Relaxed surfaces of CV4As3 (P63/mmc)

Miller indices refer to the conventional cell with roughly a = 3.1 Å, c = 23.9 Å. A slab's termination, or an adsorbate's site, needn't be the most stable one. Unless it was free, the lattice is the bulk crystal's, which may come from another functional.

A (10-17) slab (30 As, 10 C and 40 V atoms), relaxed in PBEsol with the first 29 atoms held:
80
Lattice="3.1461 0 0 1.5731 30.8627 0 0 0 24.4809" pbc="T T F"
As 1.573 5.33 10.315
As 3.146 1.053 10.418
V 1.573 14.253 10.397
V 3.146 18.607 10.354
C 3.146 12.906 10.493
V 3.146 7.204 10.632
V 1.573 11.558 10.589
As 3.146 24.759 10.569
V 1.573 2.895 10.711
As 1.573 20.481 10.672
As 3.146 16.203 10.775
V 1.573 29.404 10.754
C 1.573 27.495 11.564
As 1.573 7.925 12.354
V 3.146 21.233 12.418
V 1.573 25.587 12.374
As 3.146 3.647 12.457
V 3.146 12.569 12.539
V 1.573 16.923 12.496
C 1.573 11.222 12.635
As 3.146 30.231 12.56
V 3.146 9.875 12.731
As 1.573 23.075 12.711
V 1.573 5.521 12.775
As 3.146 18.797 12.814
V 3.146 1.211 12.853
As 1.573 14.519 12.917
V 3.146 27.72 12.896
C 3.146 25.811 13.706
C 1.573 30.593 7.585
As 1.573 11.213 7.947
As 3.146 6.957 8.048
As 1.573 26.407 8.042
As 1.573 2.709 8.097
As 3.146 22.135 8.192
C 1.573 14.474 8.323
As 1.573 17.833 8.311
V 3.146 24.552 8.283
V 1.573 28.857 8.277
V 1.573 20.227 8.381
V 3.146 13.14 8.543
V 3.146 15.75 8.464
V 1.573 0.152 8.605
V 1.573 8.774 8.639
V 3.146 4.479 8.707
C 3.146 29.108 9.446
As 3.146 9.627 10.206
V 1.573 22.908 10.183
V 3.146 27.232 10.234
V 3.146 23.916 14.443
As 3.146 6.236 14.497
As 1.573 1.972 14.573
V 1.573 19.55 14.597
C 3.146 9.584 14.737
V 1.573 10.925 14.688
V 3.146 15.25 14.665
As 1.573 28.574 14.657
V 1.573 8.224 14.801
As 3.146 21.407 14.905
V 3.146 3.849 15.026
As 1.573 17.121 14.986
V 1.573 26.092 15.029
As 3.146 12.84 15.069
V 3.146 30.414 15.089
C 1.573 24.24 15.745
V 1.573 22.394 16.507
V 1.573 13.691 16.64
V 3.146 18.012 16.582
V 3.146 9.329 16.683
V 3.146 6.717 16.79
V 1.573 2.218 16.869
C 1.573 7.992 16.897
As 1.573 4.628 17.008
V 3.146 24.372 16.956
V 1.573 28.719 16.953
As 3.146 0.29 17.068
As 3.146 15.511 17.24
As 1.573 19.823 17.176
As 3.146 26.843 17.162
As 1.573 11.241 17.314

A (10-17) slab (30 As, 10 C and 40 V atoms), relaxed in PBEsol with the first 31 atoms held:
80
Lattice="3.1461 0 0 1.5731 30.8627 0 0 0 25.8128" pbc="T T F"
As 1.573 27.001 11.543
V 1.573 9.446 11.607
V 3.146 13.801 11.564
As 3.146 22.723 11.647
V 1.573 0.783 11.729
V 3.146 5.137 11.686
As 1.573 18.445 11.75
C 1.573 30.299 11.825
As 3.146 11.289 11.9
V 3.146 28.951 11.921
As 1.573 7.011 12.004
V 3.146 20.288 12.043
V 1.573 24.597 11.964
As 3.146 2.733 12.107
V 1.573 15.934 12.086
C 1.573 14.025 12.896
V 3.146 7.763 13.749
V 1.573 12.117 13.706
As 3.146 25.317 13.686
V 1.573 3.454 13.828
As 1.573 21.039 13.789
As 3.146 16.762 13.892
V 1.573 29.962 13.871
As 1.573 9.605 14.043
C 3.146 28.615 13.967
As 3.146 5.328 14.146
V 3.146 22.913 14.106
V 1.573 27.268 14.063
As 1.573 1.05 14.249
V 3.146 14.25 14.228
V 1.573 18.604 14.185
V 3.146 16.424 7.812
C 1.573 17.222 8.68
As 1.573 12.924 9.33
As 3.146 28.605 9.281
As 1.573 24.356 9.374
V 1.573 15.342 9.536
As 3.146 20.11 9.481
As 1.573 4.367 9.641
As 3.146 8.674 9.571
V 3.146 11.089 9.615
C 1.573 1.006 9.654
V 1.573 6.761 9.717
V 3.146 2.281 9.795
V 1.573 30.532 9.875
V 3.146 17.536 9.995
V 1.573 21.885 10.032
V 3.146 26.169 9.968
C 3.146 15.637 10.803
C 3.146 12.399 15.03
V 3.146 10.501 15.762
As 1.573 23.629 15.827
V 1.573 6.099 15.931
As 3.146 19.365 15.902
V 3.146 1.769 15.998
As 1.573 15.109 15.993
V 3.146 28.312 16.02
V 3.146 25.614 16.133
C 1.573 26.972 16.069
As 1.573 3.637 16.269
As 3.146 7.955 16.3
V 1.573 12.65 16.344
V 3.146 16.946 16.414
V 1.573 21.244 16.351
As 1.573 30.223 16.396
C 1.573 10.707 17.083
V 3.146 4.467 17.907
V 1.573 0.191 17.976
V 1.573 26.714 18.015
V 1.573 24.106 18.121
V 3.146 11.06 18.155
V 3.146 19.625 18.198
C 3.146 25.381 18.229
V 1.573 15.286 18.291
As 3.146 22.027 18.338
As 1.573 17.708 18.395
As 3.146 13.421 18.492
As 3.146 2.002 18.581
As 1.573 6.18 18.552
As 3.146 28.62 18.651

A (10-10) slab (24 As, 8 C and 32 V atoms), relaxed in PBEsol with the first 32 atoms held:
64
Lattice="3.1461 0 0 0 24.2642 0 0 0 26.3666" pbc="T T F"
As 1.573 2.766 10.913
As 1.573 6.066 10.913
As 1.573 9.366 10.913
V 1.573 13.132 10.913
V 1.573 16.528 10.913
V 1.573 19.868 10.913
V 1.573 23.264 10.913
C 0 0 11.821
C 0 12.132 11.821
V 1.573 1 12.729
V 1.573 4.396 12.729
V 1.573 7.736 12.729
V 1.573 11.132 12.729
As 1.573 14.899 12.729
As 1.573 18.198 12.729
As 1.573 21.498 12.729
As 0 2.766 13.637
As 0 6.066 13.637
As 0 9.366 13.637
V 0 13.132 13.637
V 0 16.528 13.637
V 0 19.868 13.637
V 0 23.264 13.637
C 1.573 0 14.546
C 1.573 12.132 14.546
V 0 1 15.454
V 0 4.396 15.454
V 0 7.736 15.454
V 0 11.132 15.454
As 0 14.899 15.454
As 0 18.198 15.454
As 0 21.498 15.454
As 1.573 14.73 7.131
As 1.573 18.198 7.145
As 1.573 21.666 7.131
V 0 16.487 8.108
V 0 19.91 8.108
V 0 13.147 8.451
V 0 23.249 8.451
C 1.573 0.079 9.115
C 1.573 12.053 9.115
As 0 18.198 9.919
As 0 14.925 9.988
As 0 21.472 9.988
V 0 0.963 10.107
V 0 11.169 10.107
V 0 4.42 10.285
V 0 7.712 10.285
V 1.573 16.553 16.081
V 1.573 19.844 16.081
V 1.573 13.095 16.259
V 1.573 23.301 16.259
As 1.573 2.793 16.379
As 1.573 6.066 16.448
As 1.573 9.339 16.379
C 0 12.211 17.252
C 0 24.186 17.252
V 1.573 1.015 17.915
V 1.573 11.117 17.915
V 1.573 4.355 18.259
V 1.573 7.778 18.259
As 0 2.598 19.235
As 0 6.066 19.221
As 0 9.534 19.235

A (10-11) slab (24 As, 8 C and 32 V atoms), relaxed in PBEsol with the first 28 atoms held:
64
Lattice="3.1461 0 0 1.5731 24.4167 0 0 0 26.547" pbc="T T F"
C 3.146 23.505 11.002
As 3.146 8.496 11.144
As 1.573 17.375 11.227
V 3.146 12.239 11.565
As 1.573 20.654 11.596
V 3.146 15.614 11.944
V 1.573 24.397 12.016
V 3.146 18.933 12.316
V 3.146 3.355 12.395
C 1.573 11.144 12.355
V 3.146 22.308 12.695
V 3.146 6.674 12.767
As 1.573 1.634 13.115
V 3.146 10.049 13.146
As 1.573 4.913 13.484
As 3.146 13.792 13.567
C 1.573 23.201 13.709
As 1.573 8.192 13.852
As 3.146 17.071 13.935
V 1.573 11.935 14.272
As 3.146 20.35 14.303
V 1.573 15.31 14.651
V 3.146 24.093 14.723
V 1.573 18.629 15.024
V 1.573 3.051 15.102
C 3.146 10.84 15.063
V 1.573 22.004 15.403
V 1.573 6.37 15.475
V 3.146 22.967 7.662
As 3.146 14.267 8.002
C 1.573 23.875 8.319
As 3.146 17.662 8.4
As 3.146 20.862 8.66
V 1.573 12.53 9.122
V 1.573 15.887 9.2
V 1.573 0.195 9.428
V 1.573 19.186 9.609
C 3.146 11.37 9.656
V 1.573 3.623 10.008
V 1.573 22.551 10.022
As 3.146 1.893 10.299
V 1.573 6.935 10.346
V 1.573 10.378 10.545
As 3.146 5.233 10.652
As 1.573 14.112 10.858
As 3.146 1.363 15.837
V 1.573 9.692 15.794
As 3.146 4.597 16.275
As 1.573 13.393 16.367
C 3.146 22.886 16.399
As 3.146 7.839 16.563
As 1.573 16.772 16.826
V 3.146 11.54 16.881
V 3.146 15.052 16.98
As 1.573 20.259 17.144
V 3.146 18.473 17.215
V 1.573 23.878 17.206
C 1.573 10.54 17.749
V 3.146 2.694 17.886
V 3.146 6.08 18.267
V 3.146 9.4 18.298
As 1.573 0.864 18.681
As 1.573 4.284 19.035
As 1.573 7.703 19.452

A (10-13) slab (24 As, 8 C and 32 V atoms), relaxed in PBEsol with the first 26 atoms held:
64
Lattice="3.1461 0 0 1.5731 25.604 0 0 0 25.6152" pbc="T T F"
V 1.573 0.397 10.724
As 1.573 18.343 11.019
C 3.146 21.255 11.042
As 1.573 24.167 11.064
V 3.146 16.509 11.36
As 3.146 11.22 11.495
V 1.573 3.562 11.79
V 1.573 9.255 11.791
As 3.146 1.69 12.118
V 1.573 21.913 12.222
C 3.146 8.018 12.333
V 3.146 19.728 12.444
As 3.146 14.347 12.548
V 1.573 6.781 12.874
V 1.573 12.474 12.876
As 3.146 4.816 13.171
V 1.573 25.131 13.306
As 3.146 17.474 13.601
C 1.573 20.385 13.624
As 3.146 23.297 13.646
V 1.573 15.639 13.942
As 1.573 10.35 14.077
V 3.146 2.692 14.372
V 3.146 8.386 14.373
As 1.573 0.82 14.7
V 3.146 21.043 14.804
As 3.146 23.938 7.388
V 3.146 21.424 7.647
As 3.146 19.055 8.067
As 1.573 1.635 8.411
C 1.573 22.016 8.579
As 1.573 11.944 8.74
V 1.573 25.344 8.783
V 1.573 17.4 8.913
V 3.146 10.031 9.472
V 3.146 22.789 9.681
C 1.573 8.775 9.768
As 1.573 15.185 9.753
V 3.146 2.762 9.919
V 1.573 20.531 9.926
V 3.146 13.286 10.245
As 1.573 5.573 10.375
V 3.146 7.583 10.4
C 1.573 7.139 14.863
V 1.573 18.852 14.926
As 1.573 13.491 15.127
V 3.146 5.88 15.371
V 3.146 11.615 15.573
As 1.573 3.908 15.733
V 3.146 24.279 15.9
C 3.146 19.447 16.12
V 3.146 14.865 16.317
As 1.573 16.692 16.338
As 1.573 22.407 16.494
V 1.573 7.451 16.807
As 3.146 9.398 16.845
V 1.573 1.827 16.988
V 1.573 20.12 17.024
As 1.573 25.524 17.387
C 3.146 6.293 17.456
V 1.573 11.072 17.581
V 1.573 5.069 17.759
As 3.146 12.918 17.873
As 3.146 3.15 18.498

A (10-12) slab (24 As, 8 C and 32 V atoms), relaxed in PBEsol with the first 26 atoms held:
64
Lattice="3.1461 0 0 0 24.8686 0 0 0 24.8673" pbc="T T F"
V 1.573 11.818 10.437
As 0 16.96 10.661
As 0 1.107 10.825
V 1.573 6.155 11.027
C 0 10.643 11.104
C 1.573 23.078 11.104
V 1.573 15.132 11.182
As 0 20.179 11.384
As 0 4.327 11.548
V 1.573 9.469 11.772
V 1.573 18.39 11.913
V 0 23.854 12.21
As 0 7.546 12.271
As 1.573 13.143 12.597
V 1.573 21.704 12.658
V 0 2.299 12.954
V 0 11.221 13.096
As 1.573 16.363 13.32
As 1.573 0.51 13.483
V 0 5.558 13.686
C 1.573 10.046 13.763
V 0 14.535 13.84
C 0 22.481 13.763
As 1.573 19.582 14.043
As 1.573 3.73 14.206
V 0 8.872 14.43
As 1.573 14.181 7.141
As 1.573 0.539 7.21
V 1.573 22.939 7.694
As 1.573 3.945 7.815
As 1.573 17.544 7.896
V 0 12.354 8.054
V 0 2.099 8.422
C 1.573 11.132 8.479
V 0 15.692 8.491
As 1.573 20.71 8.477
C 0 23.611 8.579
V 0 5.195 9.234
V 0 10.009 9.226
V 0 18.933 9.25
As 1.573 8.006 9.409
V 1.573 24.471 9.605
As 0 13.752 9.946
V 0 22.238 10.057
V 1.573 2.985 10.236
V 0 17.705 14.631
V 1.573 23.32 14.81
As 1.573 6.937 14.921
V 0 21.087 15.262
As 0 12.684 15.459
V 1.573 1.756 15.617
V 1.573 10.68 15.641
V 1.573 15.494 15.634
C 1.573 21.947 16.289
V 1.573 4.998 16.377
C 0 9.557 16.389
V 1.573 18.59 16.445
As 0 24.848 16.39
V 1.573 8.336 16.813
As 0 3.145 16.971
As 0 16.745 17.053
V 0 22.619 17.174
As 0 6.509 17.726
As 0 20.15 17.658

A (20-21) slab (48 As, 16 C and 64 V atoms), relaxed in PBEsol with the first 53 atoms held:
128
Lattice="3.1461 0 0 1.5731 48.6049 0 0 0 27.3981" pbc="T T F"
As 3.146 42.192 11.545
As 1.573 26.734 11.587
C 3.146 11.808 11.659
As 3.146 45.486 11.73
As 1.573 30.028 11.772
V 1.573 0.642 11.942
As 1.573 33.322 11.957
V 1.573 4.033 12.132
V 1.573 37.083 12.168
V 1.573 7.367 12.319
C 3.146 23.921 12.339
V 1.573 40.474 12.359
V 1.573 10.758 12.51
V 1.573 43.808 12.546
As 1.573 14.519 12.721
V 1.573 47.199 12.736
As 3.146 2.355 12.947
As 1.573 17.813 12.906
C 3.146 36.034 13.019
As 3.146 5.649 13.132
As 1.573 21.108 13.091
As 3.146 8.944 13.317
V 1.573 24.868 13.302
V 3.146 12.704 13.528
V 1.573 28.259 13.492
V 3.146 16.095 13.719
V 1.573 31.593 13.679
C 3.146 48.147 13.699
V 3.146 19.429 13.906
V 1.573 34.985 13.87
V 3.146 22.821 14.096
As 1.573 38.745 14.081
As 3.146 26.581 14.308
As 1.573 42.039 14.266
C 1.573 11.655 14.379
As 3.146 29.875 14.492
As 1.573 45.334 14.451
V 3.146 0.489 14.662
As 3.146 33.17 14.677
V 3.146 3.88 14.852
V 3.146 36.93 14.889
V 3.146 7.214 15.039
C 1.573 23.768 15.059
V 3.146 40.321 15.079
V 3.146 10.606 15.23
V 3.146 43.655 15.266
As 3.146 14.366 15.441
V 3.146 47.047 15.457
As 3.146 17.66 15.626
As 1.573 2.202 15.668
C 1.573 35.881 15.739
As 3.146 20.955 15.811
As 1.573 5.497 15.853
As 1.573 14.703 7.108
As 1.573 18.143 7.316
As 1.573 21.596 7.518
V 1.573 47.584 7.694
V 3.146 16.384 8.187
C 3.146 48.521 8.306
V 3.146 13.083 8.36
V 3.146 19.791 8.382
As 1.573 38.909 8.499
As 1.573 42.32 8.708
As 1.573 45.527 8.786
V 3.146 23.069 8.943
C 1.573 11.971 8.966
V 3.146 0.691 9.39
V 3.146 40.593 9.604
V 3.146 4.166 9.743
C 1.573 24.115 9.678
V 3.146 37.237 9.713
V 3.146 43.909 9.829
V 3.146 7.513 9.929
V 3.146 11.014 9.883
As 3.146 14.743 10.009
As 1.573 2.45 10.13
As 3.146 17.981 10.082
V 3.146 47.28 10.066
As 1.573 5.815 10.278
C 1.573 36.11 10.311
As 3.146 21.211 10.373
As 1.573 9.184 10.494
V 3.146 24.961 10.696
V 1.573 12.92 10.868
V 1.573 16.295 11.005
V 3.146 28.421 11.048
C 1.573 48.254 11.032
V 1.573 19.549 11.187
V 3.146 31.706 11.234
V 3.146 35.168 11.253
V 1.573 22.921 11.431
As 3.146 38.913 11.358
As 1.573 8.771 16.046
V 3.146 24.768 15.967
V 1.573 12.52 16.145
V 1.573 15.983 16.163
V 3.146 28.139 16.211
V 1.573 19.268 16.349
V 3.146 31.393 16.393
C 1.573 47.979 16.405
V 3.146 34.768 16.531
V 1.573 22.728 16.702
As 3.146 38.498 16.901
As 1.573 26.477 17.025
C 3.146 11.581 17.086
V 1.573 0.405 17.16
As 3.146 41.9 17.17
As 1.573 29.707 17.316
As 3.146 45.401 17.292
As 1.573 32.945 17.389
V 1.573 40.191 17.418
V 1.573 36.672 17.517
V 1.573 43.62 17.46
V 1.573 3.692 17.607
V 1.573 10.451 17.685
C 3.146 23.574 17.719
V 1.573 7.084 17.804
C 3.146 35.716 18.434
As 3.146 1.915 18.527
V 1.573 24.619 18.456
As 3.146 5.336 18.649
As 3.146 8.782 18.9
V 1.573 27.898 19.016
V 1.573 34.604 19.039
V 1.573 31.304 19.211
As 3.146 26.092 19.88
As 3.146 29.545 20.082
As 3.146 32.985 20.291

A (1 1 -2 14) slab (54 As, 18 C and 72 V atoms), relaxed in PBEsol:
144
Lattice="5.4492 0 0 0 32.7682 0 0 0 25.0434" pbc="T T F"
As 1.805 24.006 7.65
As 1.782 28.515 7.625
C 0.227 32.467 7.571
As 0.907 7.669 7.671
As 0.948 12.197 7.678
As 0.941 3.074 7.765
As 1.794 19.383 7.779
V 1.822 9.874 8.012
V 0.892 26.21 7.98
V 1.024 30.803 8.025
V 1.785 5.278 8.081
V 1.713 14.47 8.096
V 0.938 21.6 8.073
V 1.739 0.568 8.249
V 0.872 16.914 8.284
C 5.392 15.209 8.513
C 2.715 31.609 8.523
As 3.788 11.163 8.649
As 4.381 27.52 8.624
As 3.741 6.603 8.746
As 4.427 22.944 8.708
As 3.674 2.071 8.896
As 4.468 18.392 8.869
V 3.613 25.23 9.011
V 4.553 4.287 9.125
V 4.554 8.88 9.05
V 4.652 13.449 9.094
V 3.622 20.634 9.139
V 3.519 29.827 9.052
V 4.497 32.361 9.109
V 3.743 15.951 9.305
C 2.803 14.186 9.713
C 5.374 30.562 9.652
V 0.885 24.187 10.033
V 1.834 7.829 10.057
As 0.89 10.1 10.11
V 1.888 12.419 10.127
As 1.831 26.461 10.072
V 0.824 28.782 10.077
V 1.797 3.257 10.191
As 0.874 5.563 10.194
V 0.924 19.627 10.196
As 1.845 21.925 10.182
As 1.881 17.365 10.329
As 0.846 0.989 10.355
V 0.971 14.983 10.431
V 1.749 31.341 10.423
C 0.047 13.162 10.842
C 2.676 29.534 10.794
V 4.479 6.8 11.23
As 3.584 9.064 11.223
V 3.691 23.176 11.195
As 4.587 25.438 11.178
V 3.641 27.77 11.232
As 3.591 4.501 11.346
V 4.528 11.394 11.277
V 4.47 2.21 11.365
V 3.699 18.6 11.364
As 4.585 20.881 11.35
V 3.654 13.929 11.549
V 4.515 30.318 11.495
As 3.598 32.703 11.507
As 4.574 16.319 11.555
C 5.429 28.517 11.937
C 2.735 12.141 11.986
As 0.858 7.997 12.33
As 1.862 24.367 12.304
V 0.917 26.741 12.402
As 0.86 3.435 12.522
V 1.776 5.735 12.457
V 1.802 10.367 12.451
As 1.869 19.819 12.522
V 0.957 22.108 12.454
V 1.776 1.135 12.586
V 0.917 12.897 12.642
V 0.957 17.53 12.59
V 1.802 29.27 12.592
As 1.862 15.27 12.74
As 0.858 31.64 12.713
C 5.429 11.12 13.107
C 2.735 27.496 13.058
As 3.598 6.935 13.536
V 4.515 9.319 13.548
As 4.574 23.318 13.489
V 3.654 25.708 13.494
As 3.591 2.368 13.697
V 4.47 4.659 13.679
As 4.585 18.756 13.693
V 3.699 21.038 13.68
V 4.479 0.069 13.813
V 3.641 11.868 13.811
V 3.691 16.462 13.848
V 4.528 28.244 13.767
As 3.584 30.573 13.82
As 4.587 14.2 13.865
C 2.676 10.103 14.249
C 0.047 26.476 14.201
V 1.749 8.296 14.621
V 0.971 24.654 14.612
As 0.846 5.881 14.688
As 1.881 22.272 14.715
As 0.874 1.306 14.85
V 0.924 20.011 14.847
V 1.797 3.612 14.852
As 1.845 17.712 14.862
V 1.888 27.218 14.917
As 0.89 29.538 14.933
V 0.824 10.855 14.966
As 1.831 13.176 14.972
V 0.885 15.45 15.011
V 1.834 31.809 14.987
C 2.803 25.451 15.33
C 5.374 9.076 15.391
V 3.743 23.686 15.738
V 4.553 2.582 15.919
V 4.497 7.276 15.935
V 3.622 19.004 15.905
V 4.652 26.189 15.95
V 3.519 9.81 15.992
V 3.613 14.408 16.032
V 4.554 30.758 15.993
As 3.674 4.798 16.148
As 4.468 21.246 16.175
As 3.741 0.266 16.298
As 4.427 16.693 16.335
As 4.381 12.117 16.419
As 3.788 28.475 16.395
C 2.715 8.029 16.52
C 5.392 24.429 16.53
V 1.739 6.302 16.794
V 0.872 22.723 16.759
V 1.713 25.168 16.948
V 1.785 1.591 16.962
V 1.024 8.834 17.018
V 0.938 18.037 16.97
V 1.822 29.763 17.031
V 0.892 13.427 17.064
As 0.941 3.795 17.279
As 1.794 20.255 17.264
As 1.782 11.122 17.418
As 1.805 15.632 17.394
As 0.948 27.44 17.366
As 0.907 31.968 17.372
C 0.227 7.17 17.473

A (20-23) slab (48 As, 16 C and 64 V atoms), relaxed in PBEsol with the first 55 atoms held:
128
Lattice="3.1461 0 0 1.5731 49.212 0 0 0 27.0287" pbc="T T F"
V 3.146 2.827 11.311
V 3.146 46.567 11.31
V 3.146 15.092 11.535
As 1.573 20.143 11.465
C 1.573 10.606 11.7
As 1.573 32.409 11.688
As 3.146 38.015 11.712
As 1.573 1.069 11.936
V 3.146 6.12 11.865
V 3.146 18.385 12.089
V 1.573 23.857 12.09
V 1.573 36.122 12.314
As 3.146 41.269 12.26
V 3.146 9.469 12.43
C 1.573 47.402 12.372
As 1.573 4.322 12.484
V 3.146 21.735 12.654
V 1.573 27.207 12.654
As 3.146 44.523 12.808
V 1.573 39.472 12.878
As 1.573 7.576 13.032
C 3.146 34.986 13.043
As 3.146 13.183 13.055
V 1.573 30.5 13.209
As 3.146 25.448 13.279
V 1.573 42.765 13.433
V 3.146 48.237 13.433
As 3.146 16.437 13.603
V 1.573 11.29 13.657
C 1.573 22.57 13.715
As 3.146 28.702 13.827
V 1.573 33.849 13.773
V 1.573 2.374 13.998
V 1.573 46.114 13.997
V 1.573 14.64 14.221
As 3.146 19.691 14.151
C 3.146 10.153 14.387
As 3.146 31.956 14.375
As 1.573 37.563 14.399
As 3.146 0.616 14.622
V 1.573 5.667 14.552
V 1.573 17.933 14.776
V 3.146 23.405 14.777
As 1.573 40.817 14.947
V 3.146 35.67 15.001
V 1.573 9.017 15.116
C 3.146 46.949 15.059
As 3.146 3.87 15.171
V 1.573 21.282 15.34
V 3.146 26.754 15.341
As 1.573 44.07 15.495
V 3.146 39.019 15.565
As 3.146 7.124 15.719
As 1.573 12.731 15.742
C 1.573 34.533 15.73
As 3.146 13.908 7.536
V 3.146 22.671 7.683
As 3.146 17.315 8.094
As 3.146 0.321 8.326
C 1.573 23.535 8.396
As 3.146 20.505 8.539
V 1.573 12.164 8.578
As 3.146 3.707 8.827
V 1.573 15.491 8.793
As 1.573 38.34 8.877
V 1.573 47.103 8.942
C 3.146 10.978 9.092
V 1.573 18.782 9.392
V 1.573 1.905 9.501
As 1.573 41.713 9.475
V 3.146 24.185 9.559
C 3.146 47.839 9.775
V 1.573 9.885 9.878
V 3.146 36.536 9.888
As 1.573 44.921 9.861
V 1.573 22.108 10.008
V 1.573 5.033 10.147
As 3.146 7.91 10.172
V 3.146 39.888 10.161
V 3.146 27.596 10.292
As 1.573 13.648 10.385
C 1.573 35.353 10.358
As 1.573 25.85 10.488
V 3.146 43.176 10.742
V 3.146 30.891 10.81
V 1.573 48.736 10.778
As 1.573 16.863 10.869
V 3.146 11.77 11.042
As 1.573 29.173 11.013
C 3.146 22.969 11.076
V 3.146 34.318 11.195
V 3.146 30.002 15.882
As 1.573 25.029 15.985
V 1.573 47.844 16.057
V 3.146 10.821 16.237
V 3.146 42.228 16.184
C 3.146 22.109 16.384
V 3.146 33.36 16.385
As 1.573 15.986 16.469
V 3.146 14.27 16.584
As 1.573 28.22 16.603
V 3.146 45.641 16.632
V 3.146 1.976 16.685
V 3.146 17.666 16.944
As 1.573 19.452 16.989
As 1.573 31.46 17.033
C 1.573 9.787 17.073
V 1.573 23.052 17.244
V 3.146 5.253 17.269
As 3.146 37.226 17.258
V 1.573 40.098 17.301
V 3.146 8.604 17.542
As 1.573 0.244 17.554
V 1.573 35.244 17.554
C 1.573 46.556 17.61
V 1.573 43.216 17.947
As 1.573 3.432 17.963
V 1.573 26.243 18.109
C 3.146 34.147 18.334
V 3.146 47.274 18.457
As 1.573 6.801 18.554
V 1.573 29.622 18.652
As 3.146 41.408 18.659
As 3.146 24.372 18.799
V 1.573 32.953 18.836
As 3.146 44.836 19.076
As 3.146 27.787 19.335
As 3.146 31.221 19.893
